Relaxed structures from a DFT study of interstitial C at the coincidence interface of Al3Sc(111) with Si-terminated 3C-SiC(111)

They can include metastable forms and reference structures, such as a clean host or a free molecule. Learned potentials proposed many of the starting structures, and made any amorphous part.

A periodic cell (Al72C53Sc24Si52), relaxed in r2SCAN with the first 42 atoms held:
201
Lattice="11.5584 0 0 -5.7792 10.0099 0 -5.7792 3.3366 24.418" pbc="T T T"
Si -1.353 5.386 20.948
Si -3.546 7.731 20.938
Si -0.467 8.432 20.938
Si -5.741 10.021 20.948
Si -2.613 10.748 20.938
Si 0.468 11.504 20.948
Si 0.934 3.042 20.951
Si 4.047 3.822 20.981
Si -4.425 4.646 20.951
Si 1.764 6.127 20.981
Si -6.657 6.952 20.981
Si 2.645 9.213 20.951
Si -7.988 12.307 20.989
C -3.136 5.917 21.523
C -0.034 6.62 21.521
C -5.331 8.262 21.521
C -2.209 8.97 21.458
C 0.899 9.693 21.523
C -4.389 11.3 21.523
C -1.26 12.028 21.521
C -0.912 3.6 21.637
C 2.263 4.311 21.634
C -6.189 5.163 21.634
C 3.079 7.427 21.634
C -7.508 10.533 21.637
C -9.764 12.778 21.637
Sc -5.177 3.928 23.545
Al -2.055 3.921 23.535
Sc 0.688 4.052 23.545
Al -0.542 6.639 23.52
Al -5.061 8.692 23.52
Sc -7.916 8.92 23.545
Al -6.658 11.362 23.535
Al -9.471 11.628 23.535
Al -1.023 11.58 23.52
Al 3.391 4.073 23.639
Al -6.547 6.259 23.639
Al -3.393 6.317 23.55
Al 2.309 6.569 23.639
Al 0.681 9.271 23.55
Al -3.914 11.323 23.55
Sc -2.209 8.97 23.655
Al -5.119 8.977 1.447
Al -0.734 1.414 1.516
Al 2.156 1.412 1.456
Al 5.049 1.484 1.451
Al 7.864 1.466 1.516
Sc 0.737 3.882 1.461
Al -2.169 4.006 1.516
Al 3.632 3.964 1.519
Sc 6.518 4.046 1.458
Al -0.746 6.436 1.452
Al 2.111 6.421 1.527
Al -3.609 6.508 1.456
Al 4.997 6.513 1.516
Sc -2.198 8.969 1.493
Al 0.637 8.977 1.464
Sc 3.485 8.971 1.461
Al 0.709 2.28 3.843
Sc 3.598 2.28 3.82
Al 6.484 2.303 3.847
Sc 9.373 2.292 3.799
Al 7.938 4.816 3.834
Al -2.188 7.297 3.85
Sc 0.681 7.293 3.838
Sc 6.483 7.321 3.812
Al -3.638 9.803 3.849
Al 2.124 9.799 3.847
Al 5.017 9.795 3.849
Al -0.733 4.788 3.852
Al 2.159 4.785 3.867
Al 5.034 4.815 3.855
Al 3.572 7.294 3.867
Al -0.743 9.803 3.857
Al 7.951 3.115 6.138
Al -0.728 3.133 6.172
Al 2.17 3.114 6.215
Al 5.045 3.122 6.178
Sc -2.19 5.65 6.236
Al 0.719 5.624 6.234
Al 6.485 5.651 6.169
Al -3.628 8.146 6.216
Al -0.738 8.141 6.232
Al 2.156 8.12 6.221
Al 5.043 8.131 6.211
Sc -5.06 10.635 6.228
Al 3.601 10.622 6.169
Al -2.191 10.657 6.227
Sc 3.608 5.613 6.283
Sc 0.696 10.624 6.252
Al 7.961 1.407 8.502
Al -0.709 1.474 8.513
Sc 6.543 3.945 8.47
Al -2.174 3.973 8.501
Al 5.046 1.448 8.645
Sc 0.702 3.986 8.575
Al -3.654 6.488 8.614
Al -0.754 6.468 8.619
Al 2.164 6.46 8.644
Al 5.05 6.471 8.606
Al -5.048 8.981 8.621
Sc -2.175 8.983 8.584
Sc 3.651 8.959 8.573
Al 2.137 1.466 8.655
Al 3.617 3.935 8.667
Al 0.736 8.934 8.665
C 5.05 3.069 9.86
Sc -2.201 2.29 10.697
Al 6.569 2.172 10.929
Al -0.899 4.791 10.937
Al -6.433 9.917 10.944
Al 0.655 2.41 11.001
Al -3.696 4.73 10.975
Al 2.117 4.835 11.004
Al 5.004 4.759 10.988
Sc 0.642 7.202 11.03
Al 3.61 7.218 10.959
Sc -5.134 7.324 10.996
Al -2.304 7.273 10.951
Al -0.692 9.654 10.999
Al 2.261 9.713 10.976
Al -3.615 9.843 10.981
Sc 3.64 2.231 11.25
Si -2.229 2.294 13.395
Si -1.282 5.353 13.439
Si 1.808 6.139 13.444
Si 4.869 6.915 13.431
Si -3.494 7.65 13.426
Si -0.444 8.537 13.432
Si 2.635 9.264 13.445
Si -5.832 9.971 13.449
Si 0.427 11.599 13.431
Si 0.885 3.024 13.453
Si 4.006 3.895 13.465
Si -4.415 4.611 13.454
Si -2.756 10.678 13.459
C 4.381 2.041 13.989
C 0.023 6.697 14.004
C -5.315 8.171 14.016
C 7.542 2.832 14.097
C -0.867 3.576 14.095
C 2.223 4.352 14.074
C 5.346 5.135 14.076
C -3.062 5.877 14.068
C 3.109 7.441 14.065
C -2.22 8.95 14.08
C 0.87 9.799 14.073
C -7.577 10.498 14.103
C -4.487 11.235 14.088
Si 0.019 6.682 15.939
Si -5.32 8.18 15.944
Si -1.366 12.051 15.933
Si -4.004 2.811 15.966
Si -0.885 3.582 15.966
Si 2.22 4.36 15.97
Si 5.337 5.118 15.971
Si -3.088 5.877 15.963
Si 3.124 7.436 15.963
Si -2.219 8.963 15.967
Si 0.891 9.77 15.961
Si -7.556 10.51 15.97
Si -4.466 11.267 15.972
C -0.894 10.263 16.545
C 2.653 2.558 16.558
C 5.761 3.313 16.557
C -2.665 4.087 16.576
C 0.449 4.884 16.562
C 3.561 5.637 16.574
C -4.878 6.39 16.56
C -1.762 7.171 16.55
C 1.348 7.959 16.553
C -7.093 8.705 16.564
C -3.999 9.472 16.554
C 2.23 11.029 16.579
C -6.227 11.798 16.581
Si -1.772 7.172 18.446
Si -3.99 9.485 18.448
Si -0.88 10.252 18.444
Si 2.676 2.556 18.458
Si 5.777 3.306 18.456
Si -2.663 4.086 18.462
Si 0.442 4.88 18.459
Si 3.565 5.636 18.471
Si -4.882 6.404 18.459
Si 1.343 7.944 18.455
Si -7.087 8.716 18.459
Si 2.238 11.026 18.463
Si -6.222 11.801 18.465
C -3.556 7.685 19.036
C -0.43 8.45 19.033
C -2.654 10.777 19.035
C 0.887 3.088 19.064
C 4.012 3.841 19.08
C -4.449 4.587 19.063
C -1.344 5.37 19.054
C 1.789 6.145 19.08
C -6.662 6.918 19.081
C 2.699 9.227 19.064
C -5.766 10.017 19.055
C 0.468 11.524 19.053
C -7.994 12.308 19.091

A periodic cell (Al72C53Sc24Si52), relaxed in r2SCAN with the first 42 atoms held:
201
Lattice="11.5584 0 0 -5.7792 10.0099 0 -5.7792 3.3366 24.418" pbc="T T T"
Si -1.353 5.386 20.948
Si -3.546 7.731 20.938
Si -0.467 8.432 20.938
Si -5.741 10.021 20.948
Si -2.613 10.748 20.938
Si 0.468 11.504 20.948
Si 0.934 3.042 20.951
Si 4.047 3.822 20.981
Si -4.425 4.646 20.951
Si 1.764 6.127 20.981
Si -6.657 6.952 20.981
Si 2.645 9.213 20.951
Si -7.988 12.307 20.989
C -3.136 5.917 21.523
C -0.034 6.62 21.521
C -5.331 8.262 21.521
C -2.209 8.97 21.458
C 0.899 9.693 21.523
C -4.389 11.3 21.523
C -1.26 12.028 21.521
C -0.912 3.6 21.637
C 2.263 4.311 21.634
C -6.189 5.163 21.634
C 3.079 7.427 21.634
C -7.508 10.533 21.637
C -9.764 12.778 21.637
Sc -5.177 3.928 23.545
Al -2.055 3.921 23.535
Sc 0.688 4.052 23.545
Al -0.542 6.639 23.52
Al -5.061 8.692 23.52
Sc -7.916 8.92 23.545
Al -6.658 11.362 23.535
Al -9.471 11.628 23.535
Al -1.023 11.58 23.52
Al 3.391 4.073 23.639
Al -6.547 6.259 23.639
Al -3.393 6.317 23.55
Al 2.309 6.569 23.639
Al 0.681 9.271 23.55
Al -3.914 11.323 23.55
Sc -2.209 8.97 23.655
Al 5.035 1.485 1.449
Al -5.135 8.979 1.446
Al -0.75 1.419 1.52
Al 2.141 1.416 1.455
Al 7.852 1.469 1.521
Sc 0.721 3.885 1.464
Al -2.184 4.007 1.522
Al 3.617 3.968 1.517
Sc 6.506 4.046 1.462
Al -0.763 6.439 1.455
Al 2.093 6.425 1.522
Al -3.623 6.51 1.458
Al 4.984 6.514 1.516
Sc -2.213 8.972 1.493
Al 0.623 8.979 1.463
Sc 3.472 8.973 1.463
Al 0.68 2.288 3.844
Sc 3.568 2.286 3.811
Sc 9.34 2.299 3.816
Al 7.905 4.823 3.845
Sc 0.658 7.297 3.835
Sc 6.454 7.326 3.81
Al -3.665 9.809 3.846
Al 6.449 2.311 3.857
Al -0.767 4.794 3.862
Al 2.127 4.794 3.864
Al 5.003 4.821 3.854
Al -2.215 7.298 3.854
Al 3.545 7.303 3.865
Al -0.765 9.808 3.854
Al 2.099 9.808 3.851
Al 4.99 9.802 3.855
Al -0.786 3.128 6.185
Al 2.113 3.144 6.208
Al 4.972 3.124 6.186
Al 7.881 3.135 6.174
Al 0.648 5.632 6.235
Al 6.427 5.659 6.171
Al -3.662 8.144 6.205
Al -0.772 8.132 6.22
Al 2.12 8.147 6.229
Al 5.007 8.148 6.214
Sc -5.082 10.648 6.228
Al -2.207 10.64 6.207
Al 3.575 10.653 6.183
Sc -2.247 5.64 6.257
Sc 3.551 5.642 6.269
Sc 0.672 10.634 6.256
Al -0.716 1.467 8.506
Sc 6.332 4.001 8.514
Al 4.993 1.43 8.604
Al 2.153 1.497 8.63
Al 7.89 1.463 8.568
Al -2.274 3.981 8.59
Sc 0.615 3.99 8.577
Al 3.506 3.97 8.628
Al -3.706 6.513 8.595
Al -0.811 6.468 8.639
Al 2.1 6.479 8.629
Al 4.981 6.507 8.611
Al -5.076 8.993 8.601
Sc -2.21 8.967 8.562
Sc 3.616 9.008 8.576
Al 0.689 8.947 8.655
C 7.854 3.111 9.792
Sc -2.067 2.212 10.799
Al 6.523 2.085 10.925
Al -2.299 7.259 10.935
Al -0.683 9.698 10.935
Al -6.375 9.863 10.933
Sc 3.714 2.283 11.042
Al 0.773 2.417 11.003
Al -3.734 4.74 10.999
Al -0.86 4.814 10.965
Al 2.135 4.834 10.979
Al 4.922 4.811 10.971
Sc 0.632 7.217 11.032
Al 3.598 7.276 10.964
Sc -5.123 7.35 10.98
Al 2.244 9.693 11.009
Al -3.572 9.877 10.96
Si 4.012 3.87 13.438
Si -4.379 4.59 13.447
Si -1.267 5.348 13.447
Si 1.825 6.134 13.435
Si 4.896 6.903 13.432
Si -3.476 7.64 13.416
Si -0.433 8.54 13.419
Si -5.811 9.97 13.447
Si -2.727 10.719 13.42
Si 0.468 11.592 13.443
Si -2.21 2.3 13.454
Si 0.886 3.027 13.456
Si 2.66 9.259 13.454
C 4.421 2.041 13.989
C 0.04 6.697 13.999
C -5.297 8.167 14.011
C 7.568 2.823 14.121
C -0.85 3.58 14.12
C 2.237 4.344 14.064
C 5.367 5.117 14.051
C -3.045 5.871 14.071
C 3.132 7.432 14.059
C -2.209 8.964 14.052
C 0.889 9.79 14.075
C -7.554 10.491 14.116
C -4.467 11.24 14.079
Si 0.033 6.683 15.936
Si -5.306 8.177 15.94
Si -2.208 8.967 15.949
Si -1.344 12.051 15.932
Si -3.987 2.808 15.983
Si -0.869 3.584 15.982
Si 2.234 4.356 15.962
Si 5.353 5.11 15.955
Si -3.075 5.876 15.96
Si 3.141 7.431 15.96
Si 0.904 9.764 15.962
Si -7.539 10.505 15.979
Si -4.45 11.266 15.964
C -1.75 7.174 16.543
C -3.987 9.471 16.547
C -0.883 10.261 16.542
C 2.669 2.555 16.553
C 5.775 3.313 16.561
C -2.652 4.087 16.584
C 0.465 4.886 16.565
C 3.577 5.632 16.566
C -4.867 6.386 16.554
C 1.363 7.955 16.553
C -7.078 8.7 16.566
C 2.244 11.023 16.584
C -6.211 11.796 16.584
Si -1.765 7.174 18.441
Si -3.982 9.484 18.444
Si -0.874 10.25 18.441
Si 2.684 2.554 18.455
Si 5.784 3.306 18.458
Si -2.655 4.086 18.467
Si 0.452 4.88 18.46
Si 3.574 5.633 18.467
Si -4.875 6.401 18.455
Si 1.352 7.942 18.455
Si -7.078 8.713 18.46
Si 2.246 11.023 18.466
Si -6.212 11.799 18.467
C -3.55 7.684 19.033
C -0.423 8.449 19.032
C -2.648 10.776 19.034
C 0.895 3.087 19.064
C 4.018 3.84 19.08
C -4.443 4.586 19.064
C -1.337 5.371 19.054
C 1.798 6.144 19.08
C -6.656 6.915 19.08
C 2.706 9.225 19.065
C -5.759 10.015 19.055
C 0.474 11.523 19.053
C -7.987 12.306 19.092

A slab (Al72C53Sc24Si52, net moment 1 μB), relaxed in r2SCAN with the first 42 atoms held:
201
Lattice="11.5584 0 0 -5.7792 10.0099 0 0 0 35.03" pbc="T T F"
Si 0.038 0.011 13.966
Si 3.166 0.738 13.956
Si 6.247 1.494 13.966
Si 9.35 2.297 14.007
Si 0.934 3.042 13.97
Si 4.047 3.822 13.999
Si 7.133 4.646 13.97
Si -1.353 5.386 13.966
Si 1.764 6.127 13.999
Si 4.901 6.952 13.999
Si -3.546 7.731 13.956
Si -0.467 8.432 13.956
Si 2.645 9.213 13.97
C 1.39 1.29 14.541
C 4.519 2.018 14.539
C -3.136 5.917 14.541
C -0.034 6.62 14.539
C 6.227 8.263 14.539
C -2.209 8.97 14.476
C 0.899 9.693 14.541
C 9.83 0.523 14.655
C 7.574 2.768 14.655
C -0.912 3.6 14.655
C 2.263 4.312 14.652
C 5.369 5.163 14.652
C 3.079 7.427 14.652
Al 4.756 1.57 16.538
Al -0.542 6.639 16.538
Al 6.497 8.692 16.538
Al 1.865 1.313 16.568
Al 10.68 1.352 16.554
Al 7.867 1.618 16.554
Al -2.055 3.921 16.554
Sc 6.381 3.928 16.563
Sc 0.688 4.052 16.563
Al -3.393 6.317 16.568
Sc 3.642 8.921 16.563
Al 0.681 9.271 16.568
Al 3.391 4.073 16.657
Al 5.011 6.259 16.657
Al 2.309 6.569 16.657
Sc -2.209 8.97 16.673
Si 3.124 0.758 6.498
Si 6.238 1.525 6.497
Si 9.356 2.296 6.506
Si 0.903 3.071 6.503
Si 4.009 3.841 6.501
Si 7.128 4.599 6.502
Si -1.32 5.377 6.503
Si 1.788 6.153 6.501
Si 4.908 6.91 6.501
Si -3.543 7.683 6.499
Si -0.434 8.456 6.501
Si 2.686 9.226 6.498
Si -5.762 9.995 6.501
C 9.798 0.501 7.078
C 1.346 1.277 7.077
C 4.457 2.045 7.073
C 7.576 2.803 7.077
C -0.875 3.586 7.081
C 2.233 4.359 7.08
C 5.351 5.114 7.079
C -3.101 5.888 7.077
C 0.011 6.665 7.079
C 3.132 7.429 7.077
C 6.238 8.199 7.076
C -2.212 8.973 7.072
C 0.904 9.736 7.073
Si 9.798 0.502 8.98
Si 1.347 1.278 8.979
Si 4.459 2.041 8.976
Si 7.572 2.804 8.979
Si -0.878 3.586 8.982
Si 2.235 4.358 8.983
Si 5.348 5.115 8.982
Si -3.103 5.889 8.979
Si 0.012 6.664 8.98
Si 3.133 7.429 8.98
Si 6.239 8.201 8.978
Si -2.21 8.972 8.973
Si 0.906 9.736 8.976
C 4.908 0.243 9.569
C 8.023 1.008 9.582
C -0.432 1.793 9.583
C 2.68 2.564 9.582
C 5.793 3.318 9.584
C 8.898 4.089 9.583
C 0.456 4.87 9.586
C 3.573 5.633 9.59
C 6.675 6.399 9.584
C -1.769 7.172 9.572
C 1.357 7.94 9.582
C 4.465 8.714 9.584
C -3.988 9.489 9.571
Si 4.91 0.235 11.464
Si 8.024 1.012 11.477
Si -0.434 1.792 11.477
Si 2.688 2.557 11.479
Si 5.795 3.309 11.48
Si 8.9 4.087 11.477
Si 0.447 4.87 11.481
Si 3.571 5.634 11.489
Si 6.677 6.408 11.48
Si -1.775 7.173 11.465
Si 1.348 7.937 11.479
Si 4.471 8.721 11.48
Si -3.982 9.493 11.465
C 0.017 0.01 12.07
C 3.135 0.768 12.054
C 6.256 1.513 12.07
C 9.35 2.297 12.102
C 0.894 3.084 12.084
C 4.023 3.842 12.098
C 7.117 4.591 12.084
C -1.341 5.368 12.071
C 1.793 6.138 12.099
C 4.897 6.921 12.099
C -3.556 7.689 12.055
C -0.425 8.444 12.054
C 2.701 9.226 12.084
Al 0.628 2.306 18.892
Sc 3.476 2.301 18.893
Al 6.43 2.309 18.888
Sc 9.351 2.297 18.933
Al 7.925 4.747 18.893
Al -0.737 4.822 18.886
Sc 6.507 7.217 18.891
Sc 0.732 7.384 18.892
Al 2.163 9.848 18.892
Al 5.023 9.771 18.886
Al 2.079 4.807 18.961
Al 5.036 4.755 18.961
Al -2.154 7.301 18.951
Al 3.601 7.341 18.96
Al -3.68 9.759 18.95
Al -0.788 9.852 18.951
Sc 0.665 0.625 21.248
Sc 6.468 0.646 21.249
Sc -2.194 5.621 21.248
Al 3.558 0.626 21.283
Al 9.354 0.628 21.292
Al -0.762 3.134 21.293
Al 2.106 3.135 21.279
Al 5.007 3.128 21.287
Al 7.905 3.13 21.291
Al 0.685 5.647 21.288
Sc 3.573 5.634 21.269
Al 6.47 5.613 21.278
Al -3.64 8.125 21.282
Al 5.028 8.129 21.287
Al -0.756 8.151 21.283
Al 2.143 8.154 21.28
Al 2.122 1.457 23.636
Al 5.02 1.462 23.638
Al 3.572 3.961 23.641
Al -3.642 6.467 23.637
Al -0.762 6.469 23.636
Al 2.126 6.472 23.642
Al 5.025 6.469 23.64
Al -5.093 8.972 23.635
Al 0.683 8.979 23.637
Al -0.77 1.466 23.664
Al 7.914 1.47 23.662
Al -2.203 3.957 23.663
Sc 0.688 3.966 23.654
Sc 6.461 3.969 23.654
Sc -2.204 8.971 23.652
Sc 3.574 8.968 23.654
Al 0.703 2.308 26.034
Sc 3.575 2.291 25.958
Al 6.446 2.307 26.033
Al -0.741 4.81 26.033
Al 7.891 4.812 26.035
Al -2.203 7.334 26.04
Sc 0.681 7.306 25.959
Sc 6.471 7.306 25.958
Al -3.62 9.789 26.038
Al -0.783 9.791 26.04
Al 2.13 9.785 26.034
Al 5.021 9.784 26.032
Al 2.095 4.78 26.065
Al 5.054 4.781 26.064
Al 3.576 7.343 26.066
Sc 9.355 2.298 26.154
Sc 0.69 0.629 28.339
Sc 6.47 0.631 28.344
Sc -2.202 5.633 28.342
Sc 3.578 5.634 28.333
Al 9.36 0.343 28.43
Al -0.511 3.272 28.426
Al 7.661 3.278 28.432
Al 3.58 0.586 28.485
Al 2.176 3.125 28.525
Al 4.978 3.126 28.526
Al 0.705 5.675 28.528
Al 6.452 5.677 28.526
Al 2.104 8.101 28.529
Al 5.049 8.102 28.521
Al -3.606 8.158 28.484
Al -0.793 8.159 28.484
C 9.352 2.297 28.595

A slab (Al72C53Sc24Si52, net moment 1.8 μB), relaxed in r2SCAN with the first 42 atoms held:
201
Lattice="11.5584 0 0 -5.7792 10.0099 0 0 0 35.03" pbc="T T F"
Si 0.038 0.011 13.966
Si 3.166 0.738 13.956
Si 6.247 1.494 13.966
Si 9.35 2.297 14.007
Si 0.934 3.042 13.97
Si 4.047 3.822 13.999
Si 7.133 4.646 13.97
Si -1.353 5.386 13.966
Si 1.764 6.127 13.999
Si 4.901 6.952 13.999
Si -3.546 7.731 13.956
Si -0.467 8.432 13.956
Si 2.645 9.213 13.97
C 1.39 1.29 14.541
C 4.519 2.018 14.539
C -3.136 5.917 14.541
C -0.034 6.62 14.539
C 6.227 8.263 14.539
C -2.209 8.97 14.476
C 0.899 9.693 14.541
C 9.83 0.523 14.655
C 7.574 2.768 14.655
C -0.912 3.6 14.655
C 2.263 4.312 14.652
C 5.369 5.163 14.652
C 3.079 7.427 14.652
Al 4.756 1.57 16.538
Al -0.542 6.639 16.538
Al 6.497 8.692 16.538
Al 1.865 1.313 16.568
Al 10.68 1.352 16.554
Al 7.867 1.618 16.554
Al -2.055 3.921 16.554
Sc 6.381 3.928 16.563
Sc 0.688 4.052 16.563
Al -3.393 6.317 16.568
Sc 3.642 8.921 16.563
Al 0.681 9.271 16.568
Al 3.391 4.073 16.657
Al 5.011 6.259 16.657
Al 2.309 6.569 16.657
Sc -2.209 8.97 16.673
C 1.346 1.277 5.727
Si 6.227 1.518 6.459
Si 9.338 2.298 6.458
Si 4.016 3.855 6.454
Si 7.122 4.601 6.473
Si -1.309 5.377 6.46
Si 1.779 6.146 6.463
Si 4.906 6.929 6.462
Si -3.533 7.675 6.45
Si -0.435 8.47 6.46
Si 2.695 9.219 6.46
Si 0.085 0.054 6.592
Si 3.034 0.789 6.59
Si 0.922 2.981 6.592
C 9.836 0.515 7.03
C 4.414 2.044 7.026
C -0.854 3.547 7.031
C 2.225 4.315 7.032
C -3.094 5.878 7.049
C 6.262 8.239 7.028
C -2.243 9.001 7.026
C 0.91 9.74 7.048
C 7.56 2.802 7.054
C 5.351 5.132 7.055
C 0.008 6.668 7.052
C 3.131 7.422 7.053
C 1.347 1.276 7.38
Si 9.807 0.505 8.976
Si 4.448 2.043 8.973
Si 7.57 2.803 8.96
Si -0.874 3.576 8.977
Si 2.233 4.347 8.979
Si 5.344 5.12 8.963
Si -3.101 5.889 8.958
Si 0.013 6.666 8.963
Si 3.129 7.428 8.966
Si 6.247 8.21 8.975
Si -2.217 8.978 8.971
Si 0.908 9.736 8.962
Si 1.348 1.277 9.175
C 4.906 0.245 9.548
C -1.77 7.178 9.544
C 8.028 1.008 9.555
C -0.447 1.797 9.622
C 2.691 2.575 9.623
C 5.788 3.318 9.556
C 8.903 4.087 9.554
C 0.454 4.867 9.563
C 3.566 5.631 9.564
C 6.676 6.404 9.555
C 1.356 7.941 9.562
C 4.468 8.716 9.562
C -3.983 9.475 9.612
Si 4.911 0.236 11.461
Si 8.024 1.011 11.471
Si -0.451 1.797 11.509
Si 2.7 2.57 11.512
Si 5.795 3.31 11.472
Si 8.9 4.089 11.469
Si 0.446 4.872 11.477
Si 3.569 5.635 11.482
Si 6.676 6.407 11.471
Si -1.774 7.175 11.458
Si 1.348 7.938 11.472
Si 4.47 8.721 11.476
Si -3.978 9.476 11.498
C -0.426 8.445 12.039
C 0.015 0.008 12.068
C 3.138 0.768 12.052
C 6.256 1.513 12.053
C 9.339 2.301 12.1
C 0.893 3.087 12.082
C 4.03 3.85 12.097
C 7.118 4.592 12.064
C -1.341 5.37 12.054
C 1.793 6.139 12.084
C 4.896 6.921 12.082
C -3.553 7.679 12.052
C 2.7 9.227 12.07
Al 0.629 2.307 18.896
Sc 3.478 2.3 18.898
Al 6.431 2.311 18.89
Sc 9.351 2.297 18.921
Al 7.925 4.749 18.896
Al -0.736 4.821 18.889
Sc 6.506 7.22 18.897
Sc 0.73 7.383 18.897
Al 2.163 9.846 18.895
Al 5.022 9.771 18.889
Al 2.079 4.807 18.961
Al 5.036 4.755 18.961
Al -2.154 7.302 18.953
Al 3.601 7.341 18.961
Al -3.679 9.759 18.953
Al -0.787 9.851 18.953
Sc 0.669 0.623 21.252
Al 3.558 0.627 21.295
Sc 6.466 0.645 21.251
Al 9.355 0.622 21.283
Al -0.757 3.137 21.283
Al 2.107 3.135 21.283
Al 5.006 3.127 21.292
Al 7.902 3.133 21.283
Sc -2.194 5.625 21.251
Al 0.686 5.648 21.293
Sc 3.574 5.634 21.27
Al 6.47 5.614 21.282
Al -3.641 8.125 21.295
Al 5.029 8.127 21.293
Al -0.755 8.15 21.296
Al 2.142 8.153 21.283
Al -0.763 1.461 23.644
Al 2.123 1.458 23.649
Al 5.019 1.465 23.648
Al 7.907 1.466 23.643
Al -2.201 3.966 23.643
Al 3.573 3.965 23.647
Al -3.644 6.467 23.649
Al -0.759 6.469 23.647
Al 2.129 6.471 23.648
Al 5.022 6.468 23.646
Al -5.094 8.97 23.647
Al 0.684 8.978 23.648
Sc 0.685 3.965 23.656
Sc 6.466 3.966 23.656
Sc -2.204 8.971 23.666
Sc 3.574 8.973 23.656
Sc 3.575 2.298 25.978
Sc 9.354 2.298 25.979
Sc 0.686 7.304 25.978
Sc 6.465 7.303 25.978
Al 0.685 2.327 26.055
Al 6.464 2.325 26.052
Al -0.735 4.787 26.052
Al 2.105 4.786 26.053
Al 5.045 4.786 26.052
Al 7.885 4.787 26.055
Al -2.204 7.331 26.056
Al 3.575 7.333 26.053
Al -3.625 9.791 26.056
Al -0.783 9.793 26.056
Al 2.155 9.791 26.054
Al 4.996 9.792 26.052
Sc 0.685 0.631 28.34
Sc 6.466 0.631 28.34
Sc -2.203 5.634 28.34
Sc 3.576 5.635 28.338
Al 3.576 0.605 28.505
Al 9.356 0.603 28.505
Al -0.735 3.145 28.503
Al 2.109 3.146 28.502
Al 5.043 3.146 28.501
Al 7.887 3.147 28.503
Al 0.689 5.608 28.503
Al 6.467 5.611 28.505
Al -3.625 8.149 28.503
Al 2.152 8.149 28.503
Al -0.781 8.152 28.502
Al 4.997 8.151 28.501
